Relaxed structures from a DFT study of a free-standing (10-10) film of 6 cation layers cut from wurtzite (P63mc) GaN; at -2% biaxial strain, bare

They can include metastable forms, forms that only their symmetry keeps from distorting, and reference structures, such as a clean host or a free molecule. Many lattices were held, and may come from another functional. Learned potentials proposed many of the starting structures, and made any amorphous part.

A bulk crystal (GaN), relaxed in r2SCAN+rVV10 with the lattice of the film's plane held:
{"group": "Cmc2_1", "cell": {"a": 3.121, "b": 5.591, "c": 5.085}, "sites": [["Ga", "4a", 0, 0.3344, 0.9999], ["N", "4a", 0, 0.3367, 0.6201]]}

A film (12 Ga and 12 N atoms), relaxed in r2SCAN+rVV10:
24
Lattice="3.121 0 0 0 5.0846 0 0 0 29" pbc="T T F"
N 0.016 1.953 7.016
Ga 0.016 0.167 7.3
Ga 1.576 2.53 7.89
N 1.576 4.454 7.999
N 1.577 1.941 9.817
Ga 1.577 0.021 9.885
Ga 0.016 2.535 10.764
N 0.016 4.47 10.801
Ga 0.016 0.004 12.644
N 0.016 1.932 12.617
Ga 1.576 2.542 13.568
N 1.576 4.472 13.59
N 1.575 1.93 15.409
Ga 1.575 5.084 15.431
Ga 0.015 2.546 16.356
N 0.015 4.474 16.383
N 0.014 1.928 18.199
Ga 0.014 5.077 18.236
Ga 1.575 2.563 19.115
N 1.574 4.483 19.183
N 1.574 1.912 21.001
Ga 1.574 5.072 21.11
Ga 0.014 2.709 21.7
N 0.013 4.496 21.984
